Relaxed point defects in Ga4SnSb2Te (I-42m)

Each is one defect in a periodic cell, named by the atoms that it adds and removes. Nearby atoms may have rearranged, and its site needn't be the most stable one. Unless it was free, the lattice is the bulk crystal's, which may come from another functional.

One Te vacancy (Ga24Sb12Sn6Te5, charge -2), relaxed in r2SCAN+rVV10:
47
Lattice="3.0655 -9.1964 -6.1602 3.0655 9.1964 -6.1602 9.1964 -3.0655 6.1602" pbc="T T T"
Sb 6.175 -3.015 -9.297
Sb 6.11 3.036 -9.268
Sb 9.154 0.019 -9.244
Ga 4.588 -4.416 -7.704
Ga 7.137 -0.99 -7.671
Ga 5.062 1.03 -7.709
Sn 8.93 -2.756 -6.293
Sn 3.281 2.739 -6.282
Te 6.096 6.066 -6.179
Sn 3.085 -9.191 -6.146
Te 6.179 -6.019 -6.133
Sn 3.415 -2.722 -6.061
Sn 8.878 2.724 -6.033
Ga 13.784 -4.611 -4.67
Ga 10.69 -1.545 -4.69
Ga 7.146 0.961 -4.654
Ga 4.597 -7.646 -4.637
Ga 5.173 -1.009 -4.648
Ga 4.49 4.436 -4.633
Ga 7.793 -4.396 -4.538
Sb 12.273 -3.045 -3.154
Sb 9.154 -0.069 -3.099
Sb 3.139 -0.027 -3.076
Sb 6.118 2.998 -3.11
Sb 9.158 6.135 -3.067
Sb 9.229 -6.075 -3.022
Sb 6.11 -3.038 -3.018
Ga 10.831 -10.763 -1.575
Ga 1.477 -1.485 -1.569
Ga 10.885 1.306 -1.612
Ga 7.443 4.743 -1.579
Ga 7.549 -7.567 -1.543
Ga 4.664 -4.758 -1.539
Ga 10.869 -4.604 -1.499
Ga 7.654 -1.553 -1.469
Ga 4.611 1.528 -1.507
Te 9.157 3.02 -0.093
Te 9.294 -9.083 -0.044
Sn 6.115 -0.004 0.008
Te 9.127 -3.182 0.119
Ga 10.988 -7.435 1.519
Ga 4.591 -1.497 1.547
Ga 7.395 -4.851 1.608
Ga 10.832 -1.512 1.583
Ga 7.592 1.485 1.581
Sb 9.206 -6.169 3.052
Sb 9.26 0.056 3.085

One Te vacancy (Ga24Sb12Sn6Te5, charge -3, atomic moments summing to 0.6 μB), loosely relaxed in r2SCAN+rVV10:
47
Lattice="3.0655 -9.1964 -6.1602 3.0655 9.1964 -6.1602 9.1964 -3.0655 6.1602" pbc="T T T"
Sn 6.144 0 -12.294
Sb 6.152 -3.008 -9.255
Sb 9.137 0.002 -9.212
Sb 6.123 3.025 -9.227
Ga 4.546 -4.437 -7.691
Ga 7.115 -0.993 -7.58
Ga 5.114 1.023 -7.607
Sn 8.93 -2.774 -6.264
Te 6.169 -6.051 -6.153
Sn 3.299 2.768 -6.247
Te 6.115 6.081 -6.158
Sn 3.344 -2.799 -6.014
Sn 8.948 2.795 -6.016
Ga 7.116 0.99 -4.869
Ga 5.157 -1.035 -4.79
Ga 4.591 -7.66 -4.619
Ga 13.777 -4.594 -4.637
Ga 10.656 -1.558 -4.634
Ga 4.502 4.468 -4.591
Ga 7.752 -4.412 -4.539
Sb 6.076 -3.008 -3.055
Sb 12.292 -3.026 -3.1
Sb 3.146 -0.062 -3.109
Sb 9.123 0.018 -3.148
Sb 6.157 2.99 -3.146
Sb 12.278 3.034 -3.084
Sb 9.171 6.119 -3.073
Sb 9.221 -6.08 -3.035
Ga 10.817 -10.777 -1.569
Ga 1.492 -1.475 -1.557
Ga 10.888 1.289 -1.609
Ga 4.625 1.513 -1.559
Ga 7.429 4.739 -1.585
Ga 7.548 -7.562 -1.542
Ga 4.707 -4.737 -1.537
Ga 10.886 -4.64 -1.507
Ga 7.659 -1.522 -1.529
Te 9.163 3.03 -0.074
Te 9.254 -9.127 -0.03
Sn 6.122 -0.001 -0.011
Te 9.174 -3.134 0.072
Ga 10.934 -7.506 1.539
Ga 7.479 -4.798 1.562
Ga 4.613 -1.478 1.564
Ga 10.843 -1.512 1.586
Ga 7.589 1.486 1.572
Sb 9.243 0.038 3.079

One Sb vacancy (Ga24Sb11Sn6Te6, charge +3), relaxed in r2SCAN+rVV10:
47
Lattice="3.0655 -9.1964 -6.1602 3.0655 9.1964 -6.1602 9.1964 -3.0655 6.1602" pbc="T T T"
Sb 6.156 -3.089 -9.24
Sb 9.208 -0.014 -9.177
Ga 4.58 -4.611 -7.766
Ga 7.696 -1.615 -7.702
Ga 4.224 1.306 -7.432
Te 6.185 -6.127 -6.181
Sn 3.184 -3.072 -6.215
Sn 9.196 -3.066 -6.162
Te 12.213 -0.015 -6.201
Te 6.121 -0.041 -6.13
Sn 9.204 2.959 -6.1
Sn 3.049 3.184 -6.128
Ga 4.82 -8.036 -4.921
Ga 7.757 -4.555 -4.58
Ga 13.866 -4.621 -4.6
Ga 10.64 -1.583 -4.593
Ga 4.599 4.555 -4.569
Ga 4.5 -1.594 -4.541
Ga 7.673 1.555 -4.548
Sb 12.242 -3.122 -3.153
Sb 9.231 -6.147 -3.097
Sb 6.166 -3.04 -3.112
Sb 3.077 0.045 -3.087
Sb 9.184 -0.015 -3.077
Sb 6.158 3.085 -3.074
Sb 12.222 3.104 -3.026
Ga 10.776 -10.736 -1.634
Ga 7.626 -7.564 -1.593
Ga 1.493 -1.415 -1.589
Ga 4.706 1.475 -1.574
Ga 10.725 1.48 -1.565
Ga 10.774 -4.679 -1.544
Ga 7.628 -1.479 -1.519
Ga 7.616 4.673 -1.549
Ga 4.949 -4.358 -1.234
Sn 12.135 6.112 -0.055
Te 9.208 -3.086 -0.006
Te 3.031 -2.999 0.014
Sn 6.144 0.003 0.001
Te 9.186 3.074 -0.017
Ga 10.499 -7.309 1.257
Ga 10.79 -1.493 1.528
Ga 7.627 1.479 1.532
Ga 7.587 -4.622 1.55
Ga 4.668 -1.449 1.573
Sb 9.217 0.004 3.026
Sb 6.117 -3.057 3.073

One Sb vacancy (Ga24Sb11Sn6Te6, charge -3), loosely relaxed in r2SCAN+rVV10:
47
Lattice="3.0655 -9.1964 -6.1602 3.0655 9.1964 -6.1602 9.1964 -3.0655 6.1602" pbc="T T T"
Sn 6.082 0.164 -12.183
Ga 6.326 1.824 -10.01
Sb 6.154 -3.049 -9.275
Ga 4.923 1.58 -7.91
Ga 7.814 -1.576 -7.759
Ga 4.624 -4.532 -7.699
Sn 3.275 3.001 -6.32
Sn 9.237 -3.108 -6.179
Te 6.075 -6.189 -6.148
Sn 3.105 -3.15 -6.069
Te 6.193 -0.077 -6.112
Ga 7.697 -4.589 -4.662
Ga 7.798 1.609 -4.669
Ga 4.562 4.579 -4.658
Ga 13.796 -4.561 -4.638
Ga 4.63 -1.647 -4.561
Ga 10.744 -1.613 -4.645
Ga 2.35 -4.874 -4.145
Sb 5.813 -8.919 -3.16
Sb 9.192 -6.18 -3.093
Sb 3.125 -0.011 -3.059
Sb 9.245 -0.011 -3.116
Sb 6.166 3.079 -3.143
Sb 6.128 -3.193 -3.024
Sb 12.272 -3.101 -3.022
Ga 4.134 -4.861 -1.931
Ga 10.734 -10.754 -1.553
Ga 7.531 -7.649 -1.562
Ga 7.596 -1.496 -1.602
Ga 10.921 1.45 -1.641
Ga 7.656 4.649 -1.605
Ga 10.791 -4.747 -1.507
Ga 1.443 -1.371 -1.454
Ga 4.671 1.56 -1.549
Sn 5.991 -6.004 -0.21
Te 9.235 2.99 -0.076
Te 9.217 -9.124 0.004
Te 9.228 -3.056 -0.007
Te 3.085 -2.992 -0.005
Sn 6.125 0.007 -0.016
Ga 7.588 -4.711 1.487
Ga 10.922 -1.47 1.502
Ga 4.482 -1.299 1.588
Ga 7.645 1.437 1.556
Sb 9.416 -6.183 3.033
Sb 6.115 -2.995 3.012
Sb 9.277 -0.012 3.06

One Sb vacancy (Ga24Sb11Sn6Te6, charge +1), relaxed in r2SCAN+rVV10:
47
Lattice="3.0655 -9.1964 -6.1602 3.0655 9.1964 -6.1602 9.1964 -3.0655 6.1602" pbc="T T T"
Sb 6.122 -3.043 -9.218
Sb 9.214 -0.009 -9.13
Ga 4.357 2.416 -8.514
Ga 4.533 -4.54 -7.683
Ga 7.579 -1.508 -7.612
Te 6.187 -6.142 -6.162
Sn 9.11 -3.046 -6.175
Te 12.236 -0.05 -6.162
Te 5.929 0.094 -6.245
Te 6.085 6.176 -6.153
Sn 9.163 2.907 -6.093
Sn 3.027 -3.29 -5.939
Ga 4.8 -8.032 -4.877
Ga 7.769 -4.584 -4.552
Ga 10.628 -1.663 -4.591
Ga 4.551 -1.611 -4.627
Ga 7.579 1.44 -4.61
Ga 4.505 4.549 -4.59
Ga 13.804 -4.532 -4.548
Sb 9.301 -6.127 -3.05
Sb 6.181 -3.042 -3.097
Sb 3.104 -0.021 -3.093
Sb 9.186 -0.003 -3.091
Sb 12.253 2.989 -3.101
Sb 6.134 3.076 -3.117
Sb 12.302 -2.992 -3.014
Ga 10.794 -10.733 -1.624
Ga 7.684 -7.563 -1.555
Ga 1.457 -1.485 -1.639
Ga 4.706 1.461 -1.586
Ga 7.547 4.705 -1.573
Ga 7.654 -1.47 -1.512
Ga 10.67 1.564 -1.522
Ga 10.877 -4.712 -1.409
Ga 4.918 -4.416 -1.277
Sn 12.281 0.075 -0.109
Sn 12.156 6.08 -0.065
Te 9.204 -3.105 0.016
Sn 6.151 0.004 0.017
Te 9.114 3.142 0.019
Ga 7.597 -4.688 1.547
Ga 10.884 -1.525 1.473
Ga 4.656 -1.46 1.574
Ga 7.651 1.456 1.577
Ga 10.833 -8.04 1.867
Sb 9.304 -0.015 3.019
Sb 6.138 -3.077 3.068

One Sb vacancy (Ga24Sb11Sn6Te6, charge -1), loosely relaxed in r2SCAN+rVV10:
47
Lattice="3.0655 -9.1964 -6.1602 3.0655 9.1964 -6.1602 9.1964 -3.0655 6.1602" pbc="T T T"
Sb 6.186 -2.96 -9.197
Ga 4.592 -4.495 -7.753
Ga 5.041 2.134 -7.792
Ga 7.771 -1.425 -7.663
Sn 3.095 -9.142 -6.169
Te 6.091 -6.116 -6.169
Sn 3.076 -3.098 -6.162
Sn 9.189 2.953 -6.177
Sn 3.122 3.082 -6.175
Te 6.125 6.039 -6.199
Sn 9.201 -2.997 -6.112
Te 6.096 0.046 -6.107
Ga 7.66 -4.513 -4.596
Ga 13.885 -4.455 -4.572
Ga 4.572 -1.694 -4.557
Ga 4.505 4.606 -4.561
Ga 4.009 -7.191 -4.537
Ga 10.759 -1.575 -4.543
Ga 7.742 1.509 -4.537
Sb 5.914 -8.948 -3.191
Sb 9.284 -6.07 -3.138
Sb 3.083 -0.061 -3.084
Sb 6.125 3.075 -3.094
Sb 9.133 6.136 -3.137
Sb 5.893 -3.381 -2.969
Sb 12.521 -2.808 -2.991
Sb 9.148 -0.108 -2.997
Ga 4.183 -5.356 -1.66
Ga 10.772 -10.821 -1.628
Ga 7.656 -7.592 -1.642
Ga 10.917 -4.564 -1.592
Ga 1.481 -1.549 -1.554
Ga 4.632 1.482 -1.57
Ga 7.457 -1.632 -1.539
Ga 10.777 1.465 -1.538
Ga 7.56 4.682 -1.545
Te 9.228 -9.204 -0.033
Te 9.193 -3.101 -0.013
Sn 6.098 0.001 0.002
Te 9.219 3.124 -0.003
Ga 7.604 -4.715 1.523
Ga 10.84 -1.533 1.528
Ga 4.506 -1.398 1.535
Ga 7.661 1.473 1.519
Ga 11.212 -8.035 1.587
Sb 9.318 -6.308 3.024
Sb 9.258 -0.003 3.039

One Sb vacancy (Ga24Sb11Sn6Te6, charge +2, atomic moments summing to 0.4 μB), relaxed in r2SCAN+rVV10:
47
Lattice="3.0655 -9.1964 -6.1602 3.0655 9.1964 -6.1602 9.1964 -3.0655 6.1602" pbc="T T T"
Sb 6.15 -3.071 -9.242
Sb 9.168 0.026 -9.203
Ga 4.584 -4.598 -7.753
Ga 7.718 -1.603 -7.703
Ga 4.38 1.445 -7.607
Sn 3.148 -3.095 -6.201
Sn 9.196 -3.08 -6.163
Te 6.12 -0.027 -6.162
Te 12.235 -0.013 -6.19
Sn 3.081 3.163 -6.163
Te 6.125 -6.155 -6.148
Sn 9.202 2.962 -6.109
Ga 4.565 -7.811 -4.682
Ga 7.736 -4.58 -4.607
Ga 13.855 -4.601 -4.621
Ga 4.516 -1.593 -4.583
Ga 10.655 -1.588 -4.607
Ga 7.665 1.548 -4.562
Ga 4.583 4.564 -4.577
Sb 9.223 -6.151 -3.096
Sb 12.247 -3.114 -3.147
Sb 6.166 -3.048 -3.127
Sb 3.086 0.023 -3.091
Sb 9.191 -0.015 -3.084
Sb 6.138 3.077 -3.074
Sb 12.257 3.072 -3.042
Ga 10.775 -10.757 -1.622
Ga 7.626 -7.585 -1.586
Ga 1.488 -1.422 -1.582
Ga 4.673 1.479 -1.551
Ga 10.741 1.484 -1.569
Ga 7.616 4.662 -1.557
Ga 10.777 -4.677 -1.541
Ga 7.623 -1.479 -1.53
Ga 4.921 -4.392 -1.283
Te 9.207 -3.089 -0.008
Te 3.037 -3.006 0.004
Sn 6.138 0.002 0.004
Te 9.185 3.06 -0.019
Sn 12.172 6.128 -0.041
Ga 10.653 -7.489 1.411
Ga 10.82 -1.501 1.514
Ga 7.632 1.467 1.548
Ga 7.598 -4.64 1.553
Ga 4.637 -1.433 1.572
Sb 9.235 -0.009 3.03
Sb 6.11 -3.056 3.059

One Sb vacancy (Ga24Sb11Sn6Te6, charge -2, atomic moments summing to 0.6 μB), loosely relaxed in r2SCAN+rVV10:
47
Lattice="3.0655 -9.1964 -6.1602 3.0655 9.1964 -6.1602 9.1964 -3.0655 6.1602" pbc="T T T"
Sb 6.193 -3.115 -9.268
Ga 5.857 3.155 -9.047
Ga 7.845 -1.605 -7.816
Ga 4.661 1.464 -7.817
Ga 4.637 -4.601 -7.742
Te 6.06 -6.258 -6.194
Sn 9.229 -3.126 -6.206
Te 6.171 -0.096 -6.188
Sn 3.164 2.984 -6.241
Sn 3.352 -9.034 -5.891
Ga 7.684 -4.64 -4.728
Ga 7.758 1.55 -4.667
Ga 4.59 4.526 -4.67
Ga 13.955 -4.532 -4.61
Ga 4.565 -1.677 -4.636
Ga 10.703 -1.644 -4.633
Sb 5.847 -9.083 -3.35
Sb 9.172 -6.211 -3.165
Sb 6.153 -3.162 -3.125
Sb 12.263 -3.145 -3.102
Sb 3.143 -0.027 -3.114
Sb 9.241 -0.028 -3.118
Sb 6.192 3.055 -3.138
Ga 7.493 -7.71 -1.701
Ga 4.565 -4.792 -1.707
Ga 10.782 -4.769 -1.616
Ga 7.628 -1.539 -1.611
Ga 4.686 1.514 -1.574
Ga 10.887 1.451 -1.608
Ga 7.688 4.625 -1.591
Ga 10.926 -10.807 -1.455
Ga 1.533 -1.413 -1.487
Te 9.161 -9.214 -0.061
Sn 6.146 -6.138 -0.088
Sn 6.163 -0.029 -0.052
Sn 12.275 -6.226 -0.044
Te 3.155 -3.082 -0.034
Te 9.237 -3.111 -0.045
Te 9.306 3.048 -0.049
Ga 7.614 -4.684 1.535
Ga 10.849 -1.502 1.527
Ga 7.67 1.447 1.501
Ga 10.871 -7.762 1.558
Ga 4.625 -1.401 1.604
Sb 9.25 -0.019 3.044
Sb 9.301 -6.1 3.065
Sb 6.209 -3.035 3.095

One Sb vacancy (Ga24Sb11Sn6Te6, charge -4, atomic moments summing to 0.6 μB), loosely relaxed in r2SCAN+rVV10:
47
Lattice="3.0655 -9.1964 -6.1602 3.0655 9.1964 -6.1602 9.1964 -3.0655 6.1602" pbc="T T T"
Sb 6.144 -3.046 -9.261
Ga 4.958 1.776 -8.04
Ga 4.606 -4.531 -7.675
Ga 7.783 -1.559 -7.741
Sn 3.245 3.01 -6.322
Sn 9.22 -3.093 -6.171
Te 6.132 -0.039 -6.16
Te 6.088 -6.202 -6.146
Sn 3.049 -3.191 -6.028
Sn 3.132 -8.958 -5.937
Ga 7.782 1.58 -4.703
Ga 4.553 4.587 -4.663
Ga 7.704 -4.593 -4.648
Ga 13.836 -4.494 -4.62
Ga 4.629 -1.672 -4.574
Ga 10.741 -1.622 -4.624
Ga 3.592 -7.152 -3.836
Sb 5.885 -9.001 -3.188
Sb 6.171 3.073 -3.159
Sb 9.201 -6.176 -3.078
Sb 3.123 -0.024 -3.064
Sb 9.231 -0.011 -3.11
Sb 6.094 -3.237 -3.017
Sb 12.301 -3.048 -2.996
Ga 4.11 -5.063 -2.043
Ga 7.53 -7.677 -1.567
Ga 7.581 -1.524 -1.611
Ga 10.884 1.489 -1.612
Ga 4.678 1.553 -1.559
Ga 7.639 4.655 -1.601
Ga 10.785 -10.792 -1.513
Ga 10.838 -4.734 -1.516
Ga 1.431 -1.368 -1.429
Sn 5.992 -6.019 -0.219
Te 3.1 -3.049 -0.051
Te 9.223 -9.148 0.011
Te 9.219 -3.071 -0.012
Sn 6.127 -0.009 -0.017
Te 9.223 3.035 -0.036
Ga 7.558 -4.72 1.495
Ga 10.912 -1.472 1.503
Ga 4.51 -1.379 1.574
Ga 7.64 1.437 1.564
Ga 11.269 -8.007 1.989
Sb 9.335 -6.12 3.047
Sb 6.135 -3.01 3.034
Sb 9.273 -0.017 3.071

One Sn vacancy (Ga24Sb12Sn5Te6, charge +4), relaxed in r2SCAN+rVV10:
47
Lattice="3.0655 -9.1964 -6.1602 3.0655 9.1964 -6.1602 9.1964 -3.0655 6.1602" pbc="T T T"
Sb 6.194 -3.114 -9.233
Sb 9.231 -0.068 -9.2
Sb 6.056 3.121 -9.199
Ga 4.528 -4.501 -7.654
Ga 7.662 -1.558 -7.667
Ga 4.559 1.539 -7.688
Te 6.153 -6.112 -6.193
Sn 9.137 -3.081 -6.176
Sn 3.074 -2.992 -6.151
Sn 9.195 3.05 -6.153
Te 6.122 0.008 -6.149
Te 12.248 0.005 -6.108
Te 6.144 6.102 -6.095
Ga 7.697 -4.53 -4.551
Ga 4.568 -1.578 -4.577
Ga 10.598 -1.607 -4.634
Ga 7.716 1.576 -4.608
Ga 4.525 4.463 -4.618
Ga 13.472 -4.931 -4.281
Ga 4.895 -7.35 -4.241
Sb 9.209 -6.109 -3.087
Sb 6.133 -3.039 -3.061
Sb 12.218 -3.009 -3.094
Sb 9.187 -0.006 -3.108
Sb 3.109 0.076 -3.073
Sb 12.189 3.014 -3.108
Sb 6.142 3.057 -3.109
Sb 9.159 6.062 -3.118
Ga 10.423 -10.401 -1.93
Ga 1.834 -1.848 -1.895
Ga 7.641 -7.588 -1.561
Ga 7.634 -1.475 -1.564
Ga 10.795 1.385 -1.562
Ga 7.537 4.662 -1.562
Ga 4.685 -4.63 -1.547
Ga 10.768 -4.64 -1.547
Ga 4.725 1.488 -1.525
Te 9.186 3.047 -0.117
Te 9.195 -3.059 -0.012
Sn 12.258 -0.058 -0.007
Sn 6.193 0.006 -0.009
Ga 10.807 -7.567 1.511
Ga 7.639 -4.636 1.498
Ga 10.759 -1.523 1.53
Ga 4.693 -1.444 1.524
Ga 7.614 1.53 1.551
Sb 9.283 0.068 3.041

One Sn vacancy (Ga24Sb12Sn5Te6, charge -4), relaxed in r2SCAN+rVV10:
47
Lattice="3.0655 -9.1964 -6.1602 3.0655 9.1964 -6.1602 9.1964 -3.0655 6.1602" pbc="T T T"
Sb 6.095 -2.945 -9.368
Ga 4.585 -4.512 -7.804
Ga 7.765 -1.607 -7.793
Ga 4.512 1.636 -7.784
Te 6.058 -6.178 -6.197
Sn 9.213 -3.071 -6.174
Te 6.113 -0.004 -6.186
Sn 3.076 3.098 -6.163
Te 12.287 -0.036 -6.146
Ga 4.03 -8.236 -5.164
Ga 14.292 -4.076 -5.068
Ga 7.684 -4.586 -4.661
Ga 4.476 -1.559 -4.581
Ga 10.694 -1.587 -4.578
Ga 7.71 1.588 -4.614
Ga 4.566 4.601 -4.596
Sb 6.024 -9.128 -3.224
Sb 3.112 -6.243 -3.231
Sb 12.351 -3.101 -3.186
Sb 9.19 -6.153 -3.091
Sb 6.109 -3.079 -3.102
Sb 9.187 -0.003 -3.069
Sb 6.133 3.073 -3.077
Sb 2.972 -0.046 -2.986
Ga 7.569 -7.686 -1.579
Ga 4.576 -4.702 -1.598
Ga 10.827 -4.631 -1.608
Ga 4.625 1.479 -1.565
Ga 10.79 1.534 -1.569
Ga 7.671 4.641 -1.561
Ga 7.584 -1.486 -1.536
Ga 1.079 -1.042 -1.054
Ga 11.263 -11.224 -1.006
Sn 12.252 -6.162 -0.014
Sn 6.137 -6.121 -0.024
Te 9.203 -3.063 0.01
Te 3.067 -3.011 0.001
Sn 6.108 0.001 0.038
Te 9.26 3.116 0.034
Ga 10.734 -7.598 1.629
Ga 7.573 -4.671 1.624
Ga 10.813 -1.431 1.62
Ga 7.678 1.445 1.577
Ga 4.674 -1.52 1.671
Sb 9.253 -5.996 3.181
Sb 6.275 -3.006 3.22
Sb 9.149 -0.088 3.194

One Sn vacancy (Ga24Sb12Sn5Te6, charge +2), relaxed in r2SCAN+rVV10:
47
Lattice="3.0655 -9.1964 -6.1602 3.0655 9.1964 -6.1602 9.1964 -3.0655 6.1602" pbc="T T T"
Sb 6.199 -3.144 -9.261
Sb 9.254 -0.114 -9.203
Sb 6.079 3.129 -9.205
Ga 4.498 -4.56 -7.727
Ga 7.64 -1.585 -7.656
Ga 4.563 1.549 -7.703
Te 6.157 -6.123 -6.204
Sn 9.164 -3.089 -6.167
Sn 3.079 -3.045 -6.167
Te 6.08 -0.011 -6.124
Ga 10.677 -1.561 -4.692
Ga 4.614 4.548 -4.721
Ga 7.727 1.58 -4.635
Ga 7.696 -4.535 -4.542
Ga 4.477 -1.613 -4.516
Ga 13.482 -4.932 -4.308
Ga 4.917 -7.376 -4.24
Sb 9.205 -6.133 -3.069
Sb 12.217 -3.018 -3.099
Sb 9.232 0.007 -3.144
Sb 6.146 3.078 -3.148
Sb 9.209 6.076 -3.089
Sb 6.14 -3.031 -3.043
Sb 3.007 0.055 -3.031
Ga 10.839 1.48 -1.652
Ga 7.691 -1.459 -1.563
Ga 0.947 -0.925 -1.612
Ga 4.704 1.477 -1.606
Ga 7.568 4.66 -1.586
Ga 7.698 -7.685 -1.537
Ga 10.766 -4.642 -1.525
Ga 4.6 -4.539 -1.51
Sn 6.118 -6.156 -0.062
Te 2.914 -2.873 -0.062
Sn 12.278 0.022 -0.069
Te 9.158 3 -0.095
Te 9.378 -9.358 -0.032
Te 9.218 -3.046 0.015
Sn 6.162 -0.008 -0.041
Ga 10.777 -7.585 1.514
Ga 7.582 -4.698 1.507
Ga 4.686 -1.518 1.486
Ga 10.846 -1.432 1.517
Ga 7.573 1.436 1.599
Sb 9.21 -6.045 3.075
Sb 9.219 -0.061 3.079
Ga 8.072 -1.984 4.537

One Sn vacancy (Ga24Sb12Sn5Te6, charge -2), loosely relaxed in r2SCAN+rVV10:
47
Lattice="3.0655 -9.1964 -6.1602 3.0655 9.1964 -6.1602 9.1964 -3.0655 6.1602" pbc="T T T"
Sb 6.085 -2.939 -9.344
Ga 4.615 -4.51 -7.762
Ga 7.735 -1.591 -7.768
Ga 4.516 1.604 -7.777
Te 6.066 -6.165 -6.154
Sn 3.074 -3.079 -6.156
Sn 9.213 -3.069 -6.171
Te 6.097 -0.005 -6.163
Sn 3.065 3.099 -6.158
Sn 9.196 3.059 -6.164
Te 12.354 -0.091 -6.142
Ga 4.064 -8.193 -5.137
Ga 14.318 -4.107 -5.084
Ga 7.696 -4.577 -4.647
Ga 10.708 -1.597 -4.587
Ga 7.697 1.579 -4.612
Ga 4.541 4.601 -4.587
Ga 4.488 -1.594 -4.532
Sb 6.014 -9.12 -3.182
Sb 3.103 -6.235 -3.181
Sb 12.374 -3.112 -3.188
Sb 9.198 -6.134 -3.075
Sb 6.133 -3.089 -3.067
Sb 9.188 -0.017 -3.08
Sb 6.131 3.075 -3.08
Sb 2.995 0.01 -2.964
Sb 12.258 3.148 -2.979
Sb 9.28 6.144 -2.959
Ga 7.603 -7.684 -1.591
Ga 4.558 -4.666 -1.594
Ga 10.84 -4.638 -1.6
Ga 10.734 1.506 -1.553
Ga 7.604 -1.494 -1.521
Ga 4.639 1.514 -1.519
Ga 7.653 4.603 -1.531
Ga 1.04 -1.038 -1.286
Te 9.217 -3.07 0.025
Te 2.973 -2.943 0.002
Sn 6.129 0.001 0.04
Te 9.261 3.108 0.054
Ga 10.774 -7.6 1.609
Ga 7.563 -4.671 1.603
Ga 10.815 -1.434 1.604
Ga 7.648 1.454 1.597
Ga 4.655 -1.474 1.653
Sb 9.2 -0.054 3.187
Ga 8.223 -2.04 4.886

One Sn vacancy (Ga24Sb12Sn5Te6, charge -3, atomic moments summing to 0.6 μB), relaxed in r2SCAN+rVV10:
47
Lattice="3.0655 -9.1964 -6.1602 3.0655 9.1964 -6.1602 9.1964 -3.0655 6.1602" pbc="T T T"
Sb 6.088 -2.936 -9.363
Ga 4.595 -4.513 -7.793
Ga 7.744 -1.593 -7.78
Ga 4.513 1.616 -7.78
Te 6.063 -6.174 -6.187
Sn 9.212 -3.069 -6.179
Te 6.102 -0.004 -6.17
Sn 3.067 3.099 -6.162
Te 12.312 -0.052 -6.134
Ga 4.049 -8.245 -5.174
Ga 14.293 -4.078 -5.078
Ga 7.689 -4.584 -4.662
Ga 4.483 -1.584 -4.557
Ga 10.692 -1.589 -4.583
Ga 7.703 1.588 -4.615
Ga 4.552 4.602 -4.596
Sb 6.02 -9.12 -3.199
Sb 3.107 -6.25 -3.211
Sb 12.35 -3.104 -3.182
Sb 9.194 -6.142 -3.085
Sb 6.128 -3.085 -3.088
Sb 9.184 -0.004 -3.076
Sb 6.13 3.075 -3.082
Sb 2.982 -0.024 -2.981
Ga 7.586 -7.678 -1.583
Ga 4.577 -4.691 -1.606
Ga 10.829 -4.637 -1.6
Ga 4.632 1.489 -1.552
Ga 10.763 1.524 -1.566
Ga 7.663 4.624 -1.554
Ga 7.593 -1.486 -1.528
Ga 1.094 -1.047 -1.15
Ga 11.266 -11.239 -1.108
Sn 12.26 -6.157 -0.007
Sn 6.14 -6.124 -0.009
Te 9.209 -3.065 0.015
Te 3.038 -2.989 0.006
Sn 6.119 0.004 0.038
Te 9.26 3.115 0.042
Ga 10.754 -7.596 1.626
Ga 7.571 -4.662 1.619
Ga 10.81 -1.434 1.613
Ga 7.665 1.448 1.592
Ga 4.67 -1.491 1.668
Sb 9.23 -6.011 3.193
Sb 6.25 -3.021 3.216
Sb 9.167 -0.083 3.197

One Ga vacancy (Ga23Sb12Sn6Te6, charge -3), loosely relaxed in r2SCAN+rVV10:
47
Lattice="3.0655 -9.1964 -6.1602 3.0655 9.1964 -6.1602 9.1964 -3.0655 6.1602" pbc="T T T"
Sb 6.132 -3.049 -9.239
Ga 7.811 -1.538 -7.802
Ga 4.575 1.655 -7.783
Ga 4.6 -4.565 -7.694
Te 6.073 -6.202 -6.151
Sn 9.19 -3.056 -6.182
Te 6.121 -0.009 -6.183
Te 12.25 0.002 -6.164
Sn 3.081 3.064 -6.17
Sn 3.408 -8.857 -5.74
Ga 7.677 -4.588 -4.69
Ga 13.943 -4.447 -4.665
Ga 4.523 -1.59 -4.601
Ga 10.683 -1.602 -4.601
Ga 7.717 1.589 -4.629
Ga 4.546 4.576 -4.61
Sb 5.907 -9.059 -3.33
Sb 3.164 -6.359 -3.312
Sb 9.153 -6.153 -3.093
Sb 6.104 -3.119 -3.103
Sb 12.262 -3.082 -3.072
Sb 9.185 -0.01 -3.081
Sb 6.132 3.069 -3.093
Sb 3.054 -0.014 -3.042
Ga 7.501 -7.733 -1.652
Ga 4.524 -4.768 -1.657
Ga 10.78 -4.694 -1.568
Ga 7.563 -1.498 -1.568
Ga 10.783 1.49 -1.554
Ga 7.625 4.659 -1.566
Ga 4.638 1.522 -1.527
Ga 10.915 -10.9 -1.386
Ga 1.362 -1.359 -1.387
Sn 6.121 -6.14 -0.076
Sn 12.244 -6.178 0.017
Te 3.09 -3.062 -0.011
Te 9.187 -3.072 -0.005
Sn 6.102 -0.02 0.017
Te 9.202 3.078 0.015
Ga 7.571 -4.682 1.552
Ga 10.796 -1.471 1.583
Ga 7.607 1.461 1.569
Ga 10.793 -7.667 1.656
Ga 4.601 -1.446 1.66
Sb 9.202 -6.083 3.112
Sb 6.184 -3.046 3.116
Sb 9.188 -0.013 3.115
